Relaxed surfaces of NiFeP (P-62m)

Miller indices refer to the conventional cell with roughly a = 5.8 Å, c = 3.4 Å. A slab's termination, or an adsorbate's site, needn't be the most stable one. Unless it was free, the lattice is the bulk crystal's, which may come from another functional.

A (11-21) slab with F added as an adsorbate (FFe24Ni24P24, net moment 1 μB), relaxed in RPBE with the first 36 atoms held:
73
Lattice="9.0399 0 0 0 10.2201 0 0 0 21.9363" pbc="T T F"
P 0.398 1.769 5.811
P 4.918 3.341 5.811
P 4.918 6.879 5.811
P 0.398 8.451 5.811
Fe 6.923 2.195 6.197
Fe 2.404 2.915 6.197
Fe 2.404 7.305 6.197
Fe 6.923 8.025 6.197
Ni 4.39 1.281 6.396
Ni 8.91 3.829 6.396
Ni 8.91 6.392 6.396
Ni 4.39 8.939 6.396
Fe 1.979 0 6.506
Fe 6.499 5.11 6.506
P 6.164 0 6.782
Ni 8.415 0 6.751
P 1.644 5.11 6.782
Ni 3.895 5.11 6.751
P 2.993 1.711 8.048
P 7.513 3.399 8.048
P 7.513 6.821 8.048
P 2.993 8.509 8.048
Fe 0.551 2.018 8.263
Fe 5.071 3.092 8.263
Fe 5.071 7.128 8.263
Fe 0.551 8.202 8.263
Ni 7.031 1.316 8.619
Ni 2.511 3.795 8.619
Ni 2.511 6.426 8.619
Ni 7.031 8.905 8.619
Fe 4.689 0 8.717
Fe 0.169 5.11 8.717
Ni 2.09 0 9.119
Ni 6.61 5.11 9.119
P 8.834 0 9.161
P 4.314 5.11 9.161
P 5.619 1.72 10.248
P 1.094 3.383 10.25
P 1.094 6.837 10.25
P 5.619 8.5 10.248
Fe 3.17 2.045 10.468
Fe 7.681 3.044 10.503
Fe 7.681 7.176 10.503
Fe 3.17 8.175 10.468
Ni 5.09 3.792 10.849
Ni 5.09 6.428 10.849
Fe 7.31 0 10.94
Ni 0.613 1.292 10.903
Ni 0.613 8.928 10.902
Fe 2.764 5.11 10.99
Ni 4.727 0 11.304
Ni 0.156 5.11 11.271
P 2.429 0 11.446
P 6.926 5.11 11.44
Fe 1.404 3.2 12.533
Fe 1.404 7.02 12.533
P 8.304 1.756 12.648
Fe 5.88 2.004 12.597
Fe 5.88 8.216 12.597
P 8.304 8.465 12.648
P 3.811 3.393 12.72
P 3.811 6.827 12.72
Ni 3.325 1.291 13.042
Ni 3.325 8.929 13.042
Ni 7.819 3.834 13.086
Fe 5.396 5.11 13.084
Ni 7.819 6.386 13.086
Fe 0.855 0 13.274
Ni 7.265 0 13.495
P 5.084 0 13.637
P 0.586 5.11 13.588
Ni 2.786 5.11 13.617
F 1.136 10.217 15.056

A (11-21) slab with F added as an adsorbate (FFe24Ni24P24, net moment 0.4 μB), relaxed in RPBE with the first 36 atoms held:
73
Lattice="9.0399 0 0 0 10.2201 0 0 0 21.9363" pbc="T T F"
P 0.398 1.769 5.811
P 4.918 3.341 5.811
P 4.918 6.879 5.811
P 0.398 8.451 5.811
Fe 6.923 2.195 6.197
Fe 2.404 2.915 6.197
Fe 2.404 7.305 6.197
Fe 6.923 8.025 6.197
Ni 4.39 1.281 6.396
Ni 8.91 3.829 6.396
Ni 8.91 6.392 6.396
Ni 4.39 8.939 6.396
Fe 1.979 0 6.506
Fe 6.499 5.11 6.506
P 6.164 0 6.782
Ni 8.415 0 6.751
P 1.644 5.11 6.782
Ni 3.895 5.11 6.751
P 2.993 1.711 8.048
P 7.513 3.399 8.048
P 7.513 6.821 8.048
P 2.993 8.509 8.048
Fe 0.551 2.018 8.263
Fe 5.071 3.092 8.263
Fe 5.071 7.128 8.263
Fe 0.551 8.202 8.263
Ni 7.031 1.316 8.619
Ni 2.511 3.795 8.619
Ni 2.511 6.426 8.619
Ni 7.031 8.905 8.619
Fe 4.689 0 8.717
Fe 0.169 5.11 8.717
Ni 2.09 0 9.119
Ni 6.61 5.11 9.119
P 8.834 0 9.161
P 4.314 5.11 9.161
P 1.094 6.834 10.24
P 5.615 8.506 10.247
P 5.624 1.719 10.257
P 1.102 3.382 10.253
Fe 3.175 2.048 10.449
Fe 7.688 3.051 10.492
Fe 7.681 7.175 10.493
Fe 3.175 8.181 10.506
Ni 0.595 1.3 10.89
Ni 5.102 3.8 10.851
Ni 5.093 6.434 10.851
Ni 0.612 8.919 10.885
Fe 2.77 5.107 10.984
Fe 7.296 10.207 10.95
Ni 4.702 0 11.311
Ni 0.162 5.102 11.267
P 2.43 0.019 11.439
P 6.935 5.113 11.439
Fe 1.411 3.179 12.545
Fe 1.419 6.992 12.5
Fe 5.942 1.994 12.573
Fe 5.867 8.25 12.585
P 8.292 8.475 12.629
P 8.358 1.756 12.721
P 3.834 3.424 12.709
P 3.814 6.865 12.724
Ni 3.37 1.339 13.017
Ni 7.835 3.845 13.088
Fe 5.411 5.138 13.089
Ni 7.837 6.395 13.077
Fe 0.888 0.016 13.197
Ni 3.315 8.98 13.168
Ni 7.313 10.216 13.532
P 5.135 0.04 13.612
P 0.603 5.113 13.588
Ni 2.803 5.121 13.608
F 1.796 9.338 14.635
